Relaxed structures: amorphous SiO2/HfO2 with an oxide layer of 75% Sn and 25% Ta

Each slab has the added oxide between SiO2 below and HfO2 above. Learned potentials melted, quenched and relaxed it. DFT then relaxed only its middle, for up to 12 steps.

A slab (Hf24O113Si24Sn6Ta2), relaxed in r2SCAN:
169
Lattice="10.5 0 0 0 10.5 0 0 0 29" pbc="T T F"
O 7.251 0.693 5.106
O 0.292 7.362 5.136
O 4.544 0.043 5.189
O 9.718 9.804 5.221
O 3.735 7.748 5.33
O 1.915 9.595 5.261
O 5.562 2.706 5.579
O 0.119 4.393 5.554
Si 5.759 1.071 5.742
Si 0.486 8.895 5.706
Si 3.477 9.357 5.711
Si 8.717 0.44 5.837
O 9.642 1.796 5.836
O 4.323 5.068 5.836
Si 0.344 5.976 6.033
Si 3.5 6.407 6.293
Si 10.071 3.192 6.548
Si 5.507 4.121 6.451
O 1.92 6.02 6.51
O 6.832 5.11 6.583
O 9.479 6.137 6.962
O 5.866 0.78 7.339
O 8.721 3.647 7.313
O 0.529 8.757 7.34
O 3.595 9.379 7.34
O 8.28 10.356 7.309
Si 8.234 5.179 7.45
O 4.152 6.838 7.719
O 6.113 8.684 7.725
O 0.654 3.058 7.764
O 5.189 3.599 7.959
Si 6.819 10.139 7.992
Si 4.563 8.34 8.144
O 0.574 0.648 8.336
O 2.855 2.338 8.731
Si 0.458 9.596 8.712
Si 1.244 2.057 8.828
O 7.995 5.362 9.003
Si 4.153 3.236 9.15
O 9.621 9.151 9.485
O 4.29 8.548 9.684
O 6.835 10.318 9.654
O 3.832 4.716 9.799
O 1.665 9.333 9.771
O 0.679 2.391 10.304
O 4.8 2.37 10.393
Si 7.736 5.807 10.506
O 6.136 6.039 10.527
O 8.744 7.036 10.735
Si 9.382 8.48 10.941
Si 4.695 5.451 10.984
Si 4.272 8.31 11.265
Si 6.856 9.99 11.275
Si 1.565 9.441 11.396
O 3.974 6.756 11.59
O 8.105 4.776 11.702
O 5.683 8.931 11.732
O 8.287 9.368 11.676
Si 1.191 2.048 11.801
O 0.283 8.497 11.784
O 1.289 0.439 11.903
O 2.634 2.787 11.913
Si 4.264 2.802 11.875
O 3.017 9.048 11.974
O 4.819 4.311 12.12
O 6.733 0.667 12.39
O 0.107 2.517 12.927
O 4.71 1.895 13.127
Si 8.248 5.303 13.234
O 7.503 6.732 13.398
O 9.801 5.604 13.656
Sn 6.152 0.304 14.255
O 7.734 4.162 14.259
O 1.971 1.979 14.543
Si 0.423 2.365 14.53
O 1.892 5.47 14.704
O 8.349 9.675 14.699
O 4.671 4.27 14.835
O 1.383 9.317 14.807
Sn 3.903 2.305 14.897
O 5.86 8.939 14.864
O 4.125 0.267 14.989
Sn 7.514 7.834 15.036
Ta 0.17 5.553 15.326
O 10.013 1.319 15.421
O 10.471 3.688 15.358
O 6.024 1.959 15.541
Sn 10.14 9.756 15.519
O 9.545 7.411 15.748
Sn 6.53 4.234 15.774
Sn 3.068 9.38 15.883
Hf 3.417 5.374 16.006
O 6.393 6.361 15.988
O 3.035 7.387 16.028
O 3.128 3.071 16.564
O 10.209 5.4 17.242
O 2.135 0.057 17.332
O 7.86 3.311 17.302
O 5.354 3.886 17.393
O 10.072 10.268 17.449
O 2.063 5.332 17.467
O 7.792 8.465 17.482
O 4.338 8.763 17.596
O 7.726 0.773 17.707
Hf 9.482 1.855 17.69
O 0.868 2.609 17.828
O 4.435 6.129 17.806
O 4.453 1.088 17.874
O 0.897 8.006 17.885
Ta 2.616 1.894 18.009
Hf 6.209 2.049 18.03
O 7.794 6.019 18.043
Hf 6.155 7.247 18.041
Hf 9.466 7.213 17.97
Hf 2.743 7.314 18.229
Hf 0.858 4.546 19.001
O 9.579 3.365 19.22
Hf 0.798 9.736 19.157
Hf 7.917 9.851 19.182
O 2.87 3.384 19.254
Hf 7.959 4.515 19.299
Hf 4.521 4.638 19.269
Hf 4.404 9.983 19.261
O 6.126 8.749 19.423
O 9.536 8.625 19.516
O 9.677 0.744 19.598
O 6.249 3.381 19.607
O 2.683 8.789 19.591
O 6.168 0.732 19.696
O 2.563 0.797 19.697
O 2.66 5.943 19.744
O 9.823 5.905 19.66
O 6.051 6.013 19.729
O 0.913 4.821 21.349
O 4.413 4.819 21.347
O 7.91 4.822 21.35
O 0.914 10.072 21.346
O 4.411 10.068 21.348
O 7.91 10.071 21.345
O 0.913 2.098 21.542
O 4.412 2.095 21.542
O 7.911 2.097 21.541
O 0.911 7.346 21.54
O 4.412 7.344 21.541
O 7.911 7.346 21.541
Hf 2.661 0.981 21.833
Hf 6.161 0.981 21.832
Hf 9.662 0.984 21.828
Hf 2.66 6.23 21.83
Hf 6.161 6.23 21.832
Hf 9.661 6.232 21.833
Hf 0.913 3.567 22.933
Hf 4.413 3.565 22.93
Hf 7.912 3.566 22.932
Hf 0.913 8.817 22.929
Hf 4.412 8.814 22.931
Hf 7.912 8.817 22.928
O 2.663 4.857 23.303
O 6.159 4.857 23.305
O 9.662 4.86 23.305
O 2.661 10.107 23.305
O 6.162 10.107 23.303
O 9.661 10.11 23.298
O 2.662 2.417 23.359
O 6.162 2.416 23.358
O 9.662 2.418 23.357
O 2.661 7.666 23.355
O 6.162 7.666 23.357
O 9.662 7.669 23.356

A slab (Hf24O113Si24Sn6Ta2), relaxed in r2SCAN:
169
Lattice="10.5 0 0 0 10.5 0 0 0 29" pbc="T T F"
O 6.674 5.241 5.069
O 9.338 4.465 5.21
O 5.724 2.921 5.314
O 8.583 6.984 5.299
O 5.652 0.36 5.443
O 3.814 4.537 5.525
O 0.122 8.522 5.541
O 7.84 9.416 5.537
O 0.932 2.723 5.586
Si 8.158 5.497 5.699
O 5.369 8.294 5.689
O 1.144 0.239 5.784
Si 5.435 4.437 5.768
O 3.397 1.702 5.877
O 3.029 6.829 5.906
Si 9.041 8.372 5.955
Si 5.002 1.686 6.06
Si 6.322 9.556 6.103
Si 0.051 3.935 6.164
Si 1.845 1.586 6.286
O 1.177 5.092 6.386
O 2.973 9.179 6.431
Si 1.333 9.261 6.388
Si 2.759 5.348 6.487
Si 4.019 7.942 6.521
O 5.596 4.886 7.33
O 8.157 5.403 7.327
O 5.412 1.902 7.605
O 9.838 3.473 7.559
O 8.956 8.503 7.577
O 6.14 9.698 7.721
O 1.737 1.59 7.906
O 0.969 8.95 7.944
O 4.577 7.365 7.958
O 3.217 5.222 8.07
Si 8.679 4.283 8.377
Si 4.744 5.787 8.383
O 9.903 0.354 8.639
Si 9.995 9.21 8.59
O 7.448 3.324 8.835
Si 6.067 2.46 8.959
Si 0.755 1.137 9.143
Si 5.84 10.098 9.297
O 4.79 3.286 9.576
O 6.487 1.06 9.662
O 9.595 4.726 9.681
O 4.236 10.277 9.672
O 5.321 5.814 9.855
O 0.234 2.371 10.025
O 9.846 8.511 10.007
O 1.654 0.148 10.094
O 2.027 4.209 10.253
O 6.489 8.977 10.291
Si 0.394 3.908 10.472
Si 3.497 3.488 10.578
Si 3.139 0.395 10.702
O 3.163 1.989 10.98
Si 5.097 5.701 11.464
Si 9.824 8.088 11.564
O 7.762 3.073 11.822
O 4.162 4.378 11.77
O 9.06 6.711 11.768
O 4.01 6.91 11.809
O 10.48 4.285 11.97
O 0.9 8.082 12.031
Sn 8.467 4.889 12.134
O 6.535 5.699 12.142
Sn 6.999 9.238 12.175
O 3.369 10.387 12.236
O 6.263 0.508 12.39
O 8.936 9.206 12.367
Sn 2.335 7.06 12.769
Sn 6.939 2.069 13.282
Si 3.627 0.738 13.638
O 6.019 8.245 13.596
O 4.403 2.179 13.702
O 8.963 4.673 14.076
O 1.319 5.945 14.104
O 3.329 7.899 14.299
O 6.477 3.643 14.391
O 2.245 0.752 14.465
Si 4.764 8.693 14.508
O 4.603 10.272 14.491
O 7.998 1.14 14.689
Ta 0.185 4.661 15.037
O 1.229 3.133 15.075
Hf 4.618 3.613 15.268
O 3.737 5.322 15.319
O 6.664 6.133 15.807
Hf 7.702 4.475 15.909
O 1.086 8.245 15.85
O 8.482 8.947 15.92
Si 8.882 1.397 16.018
O 9.274 2.989 16.049
Hf 2.423 6.703 16.002
O 10.315 0.542 16.089
O 5.061 8.438 16.101
Hf 1.672 1.504 16.158
O 9.41 5.695 16.181
O 3.574 2.357 16.442
Sn 7.006 7.867 16.522
O 1.182 5.299 16.681
O 5.971 3.637 16.843
Hf 10.204 8.975 16.949
O 8.098 0.929 17.389
O 2.951 0.14 17.521
O 3.054 7.38 17.797
O 8.087 4.494 18.017
O 8.389 7.332 17.987
Hf 4.218 9.097 18.096
O 1.239 2.541 18.221
Hf 9.814 5.736 18.193
Sn 4.105 1.704 18.289
O 0.369 7.56 18.375
O 6.105 8.247 18.379
O 5.454 0.266 18.476
O 4.177 3.72 18.641
O 0.255 10.174 18.561
Hf 6.266 4.11 18.834
Hf 7.513 0.7 19.239
O 0.924 5.325 19.374
Hf 2.377 3.976 19.52
Hf 0.58 1.172 19.59
O 6.482 2.337 19.605
O 6.203 5.932 19.627
Hf 1.993 7.237 19.572
Ta 7.401 7.369 19.68
O 9.194 1.786 19.862
O 3.287 8.903 19.857
O 2.903 1.981 19.986
O 3.288 5.736 19.994
O 8.834 6.066 20.002
O 8.05 9.25 19.971
O 5.132 0.421 21.572
O 10.383 0.429 21.576
O 5.126 3.924 21.567
O 10.377 3.938 21.573
O 5.133 7.419 21.575
O 10.385 7.443 21.584
O 2.602 0.427 21.768
O 7.852 0.428 21.772
O 2.596 3.927 21.76
O 7.849 3.933 21.767
O 2.603 7.43 21.771
O 7.855 7.432 21.779
Hf 3.713 2.178 22.049
Hf 3.717 5.676 22.05
Hf 8.962 2.182 22.053
Hf 8.967 5.682 22.063
Hf 3.718 9.178 22.055
Hf 8.971 9.182 22.067
Hf 1.129 0.431 23.161
Hf 6.378 0.425 23.16
Hf 1.129 3.931 23.156
Hf 6.375 3.926 23.155
Hf 1.135 7.432 23.166
Hf 6.38 7.425 23.163
O 5.077 2.177 23.525
O 10.328 2.189 23.527
O 5.081 5.67 23.528
O 10.336 5.686 23.536
O 5.083 9.174 23.533
O 10.334 9.19 23.547
O 2.272 2.181 23.578
O 7.519 2.179 23.578
O 2.279 5.676 23.578
O 7.524 5.675 23.587
O 2.278 9.182 23.584
O 7.524 9.179 23.589

A slab (Hf24O113Si24Sn6Ta2), relaxed in r2SCAN:
169
Lattice="10.5 0 0 0 10.5 0 0 0 29" pbc="T T F"
O 9.456 5.36 5.067
O 6.75 5.894 5.088
O 4.896 7.964 5.062
O 4.37 0.25 5.363
O 1.628 4.806 5.449
O 0.571 7.324 5.363
O 4.18 5.397 5.521
O 2.514 9.02 5.464
Si 5.356 6.507 5.682
O 6.089 2.103 5.83
O 3.513 2.834 5.808
Si 0.357 5.767 5.802
Si 4.083 9.208 5.787
O 0.042 10.028 5.817
Si 8.049 5.33 5.894
Si 1.043 8.726 6.024
Si 3.06 4.377 6.122
Si 4.574 1.642 6.181
O 7.927 3.803 6.402
O 8.487 1.21 6.599
Si 7.349 2.369 6.81
Si 9.803 0.37 7.021
O 8.207 6.273 7.214
O 5.62 6.753 7.264
O 0.142 5.611 7.423
O 4.476 9.098 7.368
O 1.114 8.47 7.616
O 0.369 1.413 7.726
O 2.906 4.525 7.745
O 4.504 1.344 7.786
O 9.441 9.755 8.15
Si 4.758 7.742 8.202
O 6.78 2.412 8.346
Si 9.351 6.058 8.328
O 3.315 7.041 8.368
Si 0.017 8.71 8.774
Si 5.416 1.85 9.035
Si 2.9 5.626 8.972
O 9.6 7.439 9.09
Si 0.309 1.636 9.341
O 9.544 2.625 9.5
O 9.013 5.073 9.544
O 5.452 7.906 9.633
O 1.565 5.838 9.874
O 5.848 0.644 10.006
O 1.744 1.996 10.007
O 4.106 5.325 10.028
O 1.009 8.811 10.043
O 4.68 2.878 10.058
O 10.294 0.441 10.344
Si 9.443 3.862 10.497
Si 4.314 4.103 11.045
O 0.421 3.912 11.239
Si 5.931 8.044 11.159
O 7.541 8.148 11.177
Si 0.633 9.859 11.188
Si 5.892 0.398 11.597
O 8.442 3.832 11.748
Sn 1.315 5.678 11.826
O 5.295 9.403 11.786
O 2.856 4.007 11.879
O 2.001 10.337 11.926
Sn 1.624 2.265 11.989
O 7.415 0.449 12.175
O 5.438 4.403 12.157
O 5.431 6.942 12.241
O 10.253 9.124 12.317
O 4.97 1.421 12.455
Sn 8.337 9.263 12.573
O 10.4 1.61 12.749
O 2.238 7.199 12.735
O 10.144 5.645 12.963
Si 8.802 4.699 13.101
Si 5.92 5.656 13.085
O 7.508 5.63 13.294
Sn 2.326 9.02 13.471
O 2.486 1.915 13.735
O 8.105 8.153 14.142
O 3.988 9.905 14.117
Ta 4.311 1.54 14.249
O 8.843 3.641 14.347
Sn 9.456 1.791 14.42
O 4.99 3.217 14.595
O 5.3 5.689 14.613
O 8.558 0.043 14.706
O 1.198 9.873 14.781
O 5.752 0.761 15.284
Si 8.413 9.043 15.461
Si 5.146 4.431 15.647
Sn 5.096 9.531 15.873
O 10.499 1.919 16.084
Hf 1.519 0.612 16.246
O 3.26 1.532 16.199
O 3.501 8.482 16.279
O 9.711 8.654 16.301
O 6.961 8.805 16.297
O 6.434 4.069 16.602
O 3.889 4.447 16.642
O 1.48 9.772 17.818
O 5.139 9.883 17.924
O 8.388 1.921 18.041
Hf 3.158 3.145 17.981
O 1.4 4.33 17.977
O 1.476 1.828 18.112
O 8.61 4.365 18.101
O 1.49 7.223 18.146
O 5.14 2.322 18.198
Ta 6.937 3.209 18.234
O 8.453 7.184 18.182
O 5.042 7.278 18.193
O 8.46 9.697 18.232
Hf 3.198 8.387 18.254
Hf 10.177 8.458 18.269
Hf 10.266 3.193 18.382
Hf 6.807 8.52 18.494
O 3.438 4.653 19.409
O 6.57 4.652 19.468
Hf 1.527 5.753 19.528
Hf 1.555 0.498 19.643
Hf 8.495 0.573 19.64
Hf 5.011 0.703 19.56
Hf 8.558 5.816 19.595
Hf 4.966 5.944 19.665
O 3.29 9.896 19.679
O 10.333 9.907 19.793
O 10.305 4.632 19.866
O 6.674 9.961 19.943
O 3.256 1.932 19.99
O 6.821 2.007 20.028
O 10.217 1.952 20.022
O 10.233 7.142 20.021
O 3.234 7.136 20.068
O 6.782 7.153 20.111
O 1.507 0.789 21.719
O 5.017 0.789 21.72
O 8.508 0.788 21.723
O 1.507 6.04 21.719
O 5.014 6.04 21.721
O 8.508 6.037 21.723
O 1.507 3.313 21.912
O 5.009 3.315 21.913
O 8.506 3.313 21.919
O 1.509 8.564 21.911
O 5.011 8.565 21.915
O 8.509 8.563 21.917
Hf 3.259 2.2 22.203
Hf 6.758 2.197 22.208
Hf 10.257 2.198 22.206
Hf 6.76 7.448 22.207
Hf 10.258 7.449 22.205
Hf 3.26 7.45 22.203
Hf 1.508 4.784 23.301
Hf 5.009 4.784 23.303
Hf 8.508 4.784 23.306
Hf 1.511 10.034 23.301
Hf 5.012 10.034 23.304
Hf 8.511 10.033 23.306
O 3.26 0.827 23.672
O 6.759 0.824 23.682
O 10.259 0.826 23.678
O 3.257 3.636 23.727
O 6.756 3.634 23.733
O 10.259 3.636 23.73
O 3.258 6.076 23.673
O 6.758 6.074 23.68
O 10.257 6.076 23.677
O 3.26 8.886 23.728
O 6.76 8.883 23.732
O 10.262 8.886 23.729

A slab (Hf24O113Si24Sn6Ta2), relaxed in r2SCAN:
169
Lattice="10.5 0 0 0 10.5 0 0 0 29" pbc="T T F"
O 3.771 7.743 5.028
O 9.585 5.311 5.132
O 9.933 0.17 5.306
O 9.465 2.635 5.255
O 1.26 6.575 5.305
O 5.697 9.625 5.309
O 1.648 9.165 5.406
O 7.476 1.032 5.669
Si 2.315 7.725 5.724
O 9.752 8.157 5.685
O 6.062 6.858 5.799
Si 5.131 8.196 5.815
Si 10.224 6.617 5.87
Si 9.016 1.282 6.022
O 4.958 1.707 6.005
Si 0.182 9.459 6.022
Si 6.038 0.501 6.132
Si 9.757 3.975 6.06
O 5.662 4.224 6.374
O 0.708 3.971 6.777
Si 4.71 3.021 6.943
O 3.136 3.356 6.971
Si 5.891 5.716 6.973
O 8.655 4.036 7.248
O 2.402 7.455 7.335
O 9.818 6.382 7.441
O 4.741 8.423 7.386
O 9.345 1.273 7.643
O 0.458 9.829 7.598
O 6.136 0.165 7.691
Si 1.774 3.389 7.842
O 4.539 5.926 7.865
O 7.151 5.95 7.962
Si 8.667 5.42 8.082
Si 3.788 7.325 8.141
O 1.317 1.88 8.273
Si 0.189 0.711 8.432
O 5.104 2.772 8.488
O 1.974 4.39 9.1
Si 5.888 10.309 9.243
O 9.095 5.118 9.635
O 4.305 10.066 9.567
O 3.546 7.63 9.688
O 6.757 8.992 9.662
O 10.376 0.473 9.972
Si 5.211 2.471 10.049
O 6.178 1.154 10.166
Si 3.445 9.045 10.48
O 1.876 9.406 10.521
Si 2.026 4.924 10.633
O 3.748 2.162 10.701
O 5.773 3.867 10.658
O 6.063 6.579 10.674
O 8.674 7.365 10.703
O 0.785 6.002 10.833
Si 7.106 7.866 10.811
Si 9.609 6.008 10.907
O 3.582 5.377 11.027
Si 5.221 5.291 11.221
Si 0.784 10.392 11.173
O 1.738 3.656 11.606
O 1.582 1.078 11.922
Si 2.621 2.316 11.864
O 3.994 8.962 11.99
O 10.238 9.632 12.123
O 6.913 8.62 12.22
O 9.291 5.511 12.441
O 5.63 5.183 12.8
Sn 5.438 9.461 13.21
O 3.356 2.452 13.275
O 5.841 0.898 13.563
O 7.409 3.079 13.589
Si 9.618 9.354 13.578
O 9.183 7.801 13.776
Si 6.474 4.345 13.892
O 8.492 10.405 13.996
Ta 9.194 6.003 14.344
O 0.484 9.39 14.521
O 7.444 5.444 14.647
Sn 7.478 1.444 14.732
O 0.016 4.56 14.668
O 3.739 10.19 14.746
Sn 4.245 1.647 14.801
O 5.747 8.436 14.834
O 5.305 3.841 14.926
O 2.958 3.067 15.839
O 5.781 1.437 16.136
O 8.824 1.931 16.087
Sn 1.146 3.893 16.058
Sn 4.288 8.728 16.112
Hf 4.175 4.915 16.174
O 9.505 6.584 16.192
Ta 0.795 9.404 16.334
O 4.94 6.709 16.515
O 1.764 0.458 16.587
O 2.373 8.164 16.613
O 2.237 5.471 16.65
O 9.613 9.942 16.852
O 0.775 3.043 17.807
O 4.438 9.856 17.76
Hf 8.916 1.073 17.89
O 4.883 4.529 17.899
O 7.28 10.408 17.976
Sn 9.077 6.844 18.131
O 7.297 7.813 18.111
O 0.378 8.214 18.086
Hf 5.695 1.149 18.296
O 3.908 2.19 18.335
O 7.328 2.406 18.298
Hf 2.095 1.326 18.369
Hf 1.947 6.774 18.379
O 7.712 5.358 18.534
Hf 5.789 6.438 18.56
O 0.101 5.668 18.747
O 3.89 7.296 18.675
O 0.232 0.783 18.842
O 2.407 5.053 19.483
O 2.326 10.265 19.599
Hf 4.02 3.801 19.692
Hf 7.306 3.793 19.715
Hf 0.568 3.953 19.696
Hf 3.973 9.045 19.702
Hf 7.337 9.211 19.672
Hf 0.261 9.44 19.816
O 5.582 10.347 19.933
O 8.93 10.365 19.974
O 9.232 3.099 20.061
O 5.623 5.091 20.105
O 9.16 7.825 20.059
O 5.659 2.516 20.169
O 2.106 2.603 20.154
O 5.756 7.801 20.189
O 1.964 7.856 20.176
O 0.396 3.751 21.824
O 3.902 3.75 21.818
O 7.4 3.752 21.821
O 0.401 9.002 21.834
O 3.903 9.003 21.834
O 7.405 9.005 21.835
O 0.401 1.224 22.021
O 3.901 1.223 22.021
O 7.401 1.224 22.028
O 0.403 6.476 22.022
O 3.902 6.477 22.017
O 7.402 6.479 22.023
Hf 2.151 2.341 22.304
Hf 5.651 2.339 22.306
Hf 9.15 2.342 22.31
Hf 2.153 7.593 22.315
Hf 5.652 7.594 22.314
Hf 9.152 7.595 22.316
Hf 0.401 5.005 23.408
Hf 3.901 5.003 23.403
Hf 7.399 5.003 23.406
Hf 0.401 10.258 23.417
Hf 3.9 10.258 23.418
Hf 7.401 10.256 23.421
O 2.151 0.908 23.839
O 5.648 0.905 23.842
O 9.152 0.907 23.843
O 2.152 3.712 23.773
O 5.65 3.71 23.775
O 9.147 3.711 23.781
O 2.153 6.152 23.836
O 5.649 6.151 23.835
O 9.151 6.152 23.836
O 2.151 8.964 23.788
O 5.653 8.962 23.79
O 9.154 8.964 23.791

A slab (Hf24O113Si24Sn6Ta2), relaxed in r2SCAN:
169
Lattice="10.5 0 0 0 10.5 0 0 0 30" pbc="T T F"
O 0.125 0.099 5.487
O 0.422 7.996 5.545
O 2.744 9.601 5.694
O 8.546 9.056 5.791
O 8.246 1.367 5.911
Si 1.164 9.407 5.953
O 7.656 3.997 6.096
O 8.871 6.288 6.054
Si 9.131 0.048 6.194
Si 9.46 7.758 6.274
O 4.395 0.877 6.644
O 6.388 6.367 6.631
O 4.925 8.612 6.709
Si 7.702 5.45 6.83
Si 7.792 2.586 6.901
Si 3.871 9.848 6.879
O 3.899 6.18 7.351
Si 5.206 7.167 7.392
O 3.931 3.467 7.455
O 6.352 2.299 7.555
O 1.158 9.436 7.564
Si 4.771 2.083 7.687
O 9.299 10.493 7.823
O 9.624 7.905 7.91
O 8.867 2.793 8.112
Si 3.706 4.853 8.287
O 7.91 5.144 8.436
Si 10.282 9.322 8.371
O 3.472 9.816 8.466
O 2.251 5.004 8.986
O 5.641 7.363 8.957
O 4.45 1.598 9.2
Si 8.786 3.986 9.223
O 10.321 4.334 9.527
O 4.74 4.973 9.524
Si 3.547 0.312 9.736
O 0.05 9.502 9.951
O 2.061 0.774 10.15
Si 1.187 4.896 10.177
Si 5.176 6.401 10.169
Sn 8.137 0.806 10.63
O 7.993 3.905 10.628
O 10.069 1.398 10.813
Si 0.688 0.25 10.882
O 0.837 6.327 10.873
O 4.026 7.246 10.941
O 4.176 9.953 10.978
O 6.362 6.05 11.148
O 1.783 3.972 11.403
Si 7.642 5.212 11.586
O 8.8 6.332 11.608
Si 4.241 8.584 11.857
Si 10.317 6.416 12.16
O 8.256 10.17 12.311
O 1.064 10.275 12.372
O 5.664 8.431 12.624
O 10.441 4.964 12.939
Si 1.363 4.214 12.958
O 7.234 4.545 12.973
O 0.168 7.658 13.077
O 3.254 8.458 13.161
O 8.239 2.062 13.309
Si 7.89 0.47 13.621
O 4.063 1.943 13.568
O 1.372 2.801 13.789
O 2.334 5.251 13.764
Sn 1.44 8.966 13.788
O 6.267 0.464 13.949
Si 7.695 3.428 14.017
Sn 5.313 7.775 14.434
Si 5.382 1.686 14.48
O 6.329 2.958 14.796
Ta 2.636 1.921 14.878
O 7.132 7.242 14.87
O 2.167 0.094 14.964
O 8.722 4.093 15.023
O 4.492 6.068 14.954
O 8.569 10.451 14.988
Si 3.12 5.31 15.18
O 3.171 3.732 15.668
O 9.59 7.218 15.712
O 1.607 8.347 15.697
O 4.607 1.49 15.905
O 4.837 8.972 15.893
Si 8.055 7.282 16.184
O 2.31 5.773 16.545
O 1.96 1.808 16.759
O 9.056 1.956 16.802
Ta 8.786 0.147 16.879
Sn 8.787 3.953 16.942
Sn 0.638 6.963 16.903
O 0.191 4.649 17.02
O 7.637 8.696 17
O 0.058 10.1 17.004
O 7.737 5.957 17.136
Hf 2.035 10.02 17.146
Hf 1.931 3.723 17.506
Hf 5.479 2.205 17.688
O 6.826 3.609 17.723
Hf 5.622 9.169 17.664
O 6.838 0.526 17.751
O 4.043 0.038 18.003
O 1.9 8.126 18.159
O 3.946 3.442 18.258
O 9.834 7.278 18.407
O 4.647 7.646 18.483
O 9.047 0.218 18.941
O 8.956 4.231 18.932
Hf 7.278 5.407 19.089
O 1.852 0.297 19.231
O 0.381 2.469 19.236
O 1.89 4.462 19.384
O 5.537 1.707 19.646
O 7.122 7.377 19.554
Hf 3.832 0.442 20.02
Hf 7.295 0.559 20.006
O 5.521 5.289 19.994
O 5.657 9.619 19.968
Hf 3.779 4.168 20.141
Sn 1.864 7.666 20.122
Hf 0.056 0.538 20.226
Hf 9.236 7.663 20.216
Hf 10.363 4.343 20.331
Hf 5.205 7.521 20.316
O 0.48 6.277 20.522
O 0.383 9.007 20.499
O 0.662 2.468 20.714
O 3.288 6.218 20.692
O 3.271 9.033 20.736
O 8.299 2.046 20.789
O 3.288 2.304 20.78
O 8.526 5.729 20.78
O 8.281 9.41 20.852
O 4.467 0.572 22.385
O 9.72 0.573 22.397
O 4.467 4.079 22.39
O 9.719 4.075 22.398
O 4.467 7.571 22.387
O 9.72 7.57 22.397
O 1.94 0.571 22.583
O 7.192 0.573 22.587
O 1.938 4.075 22.578
O 7.193 4.074 22.587
O 1.937 7.569 22.584
O 7.191 7.573 22.59
Hf 3.056 2.324 22.865
Hf 8.309 2.323 22.878
Hf 3.058 5.823 22.87
Hf 8.309 5.825 22.881
Hf 3.055 9.321 22.867
Hf 8.307 9.323 22.879
Hf 0.475 0.571 23.978
Hf 5.718 0.571 23.972
Hf 0.475 4.072 23.979
Hf 5.721 4.073 23.975
Hf 0.473 7.57 23.982
Hf 5.717 7.572 23.976
O 4.425 2.324 24.339
O 4.423 5.831 24.348
O 4.424 9.324 24.34
O 1.622 2.325 24.394
O 6.866 2.323 24.399
O 9.679 2.323 24.352
O 1.621 5.818 24.401
O 6.865 5.821 24.403
O 9.677 5.828 24.358
O 1.623 9.319 24.4
O 6.866 9.323 24.403
O 9.68 9.324 24.351
